Relaxed structures: P-4m2 Ga2AsP(112) [zincblende (110)] on Fm-3m PbSe(110)

2 cells of Ga2AsP(112) on 3 of PbSe(110), with [11-1] along [1-1-2]; the film is strained by −3.8% and −4.1% in the plane and +2.5% along its normal. The learned potential PET-MAD placed the film on the substrate, for up to three pairs of terminations. DFT then relaxed up to 6 Å on each side of the interface, with the rest of the substrate held and the rest of the film rigid, and the same atoms of each slab alone.

The strained slab of P-4m2 Ga2AsP(112) [zincblende (110)] alone (24 As, 48 Ga and 24 P atoms), relaxed in r2SCAN+rVV10:
96
Lattice="4.3452 6.145 0 -8.6904 6.145 0 0 0 35.84" pbc="T T F"
As 3.115 5.569 6.531
As -1.23 8.642 6.531
P 1.038 2.531 6.651
P -3.308 5.603 6.651
Ga -3.512 3.409 7.249
Ga -7.858 6.481 7.249
Ga -1.261 6.399 7.294
Ga -5.607 9.472 7.294
Ga 0.131 3.166 8.743
Ga -4.214 6.239 8.743
Ga 2.306 6.146 8.802
Ga -2.039 9.218 8.802
As -2.117 2.387 8.888
As -6.462 5.459 8.889
P 0.086 5.475 8.925
P -4.259 8.548 8.925
As 1.116 2.408 10.852
Ga -3.162 3.107 10.946
As -3.229 5.481 10.852
P 3.321 5.479 10.856
Ga -7.507 6.179 10.946
Ga -0.981 6.239 10.877
P -1.024 8.551 10.856
Ga -5.326 9.312 10.877
P -2.094 2.388 12.897
Ga 0.103 3.104 12.937
P -6.439 5.46 12.897
As 0.06 5.468 12.893
Ga -4.242 6.176 12.937
Ga 2.298 6.224 12.852
As -4.285 8.541 12.893
Ga -2.047 9.297 12.852
P 1.16 2.38 14.907
Ga -3.139 3.144 14.862
P -3.185 5.452 14.907
As 3.313 5.461 14.903
Ga -7.484 6.216 14.862
Ga -0.989 6.169 14.947
As -1.032 8.533 14.903
Ga -5.334 9.241 14.947
As -2.124 2.38 16.913
Ga 0.114 3.136 16.872
P 0.068 5.444 16.917
As -6.469 5.453 16.913
Ga -4.231 6.209 16.872
P -4.277 8.517 16.917
Ga 2.264 6.161 16.958
Ga -2.081 9.233 16.958
As 1.129 2.372 18.924
As -3.216 5.445 18.924
P 3.321 5.437 18.927
Ga -0.977 6.201 18.882
P -1.024 8.509 18.927
Ga -5.323 9.273 18.882
Ga -3.173 3.08 18.968
Ga -7.518 6.153 18.968
P -2.116 2.356 20.938
P -6.461 5.429 20.938
As 0.038 5.437 20.934
Ga 2.276 6.193 20.893
As -4.308 8.509 20.934
Ga -2.069 9.265 20.893
Ga 0.081 3.073 20.978
Ga -4.265 6.145 20.978
P 1.138 2.348 22.948
Ga -3.161 3.112 22.903
P -3.208 5.421 22.948
As 3.291 5.429 22.944
Ga -7.506 6.185 22.903
As -1.054 8.502 22.944
Ga -1.011 6.137 22.988
Ga -5.357 9.21 22.988
Ga 0.096 3.114 24.897
Ga -4.25 6.187 24.897
As -2.161 2.384 24.972
P 0.027 5.428 24.98
As -6.506 5.456 24.972
Ga 2.22 6.16 24.958
P -4.318 8.501 24.98
Ga -2.125 9.233 24.958
As 1.13 2.366 26.942
As -3.216 5.439 26.942
P 3.292 5.415 26.908
P -1.053 8.488 26.908
Ga -0.951 6.175 27.031
Ga -5.296 9.247 27.031
Ga -3.207 3.065 27.079
Ga -7.552 6.137 27.079
Ga 1.963 6.376 28.541
Ga -2.382 9.448 28.541
Ga -0.301 3.335 28.58
Ga -4.647 6.407 28.58
P -2.308 2.425 29.173
P -6.654 5.497 29.173
As -0.133 5.582 29.294
As -4.479 8.655 29.294
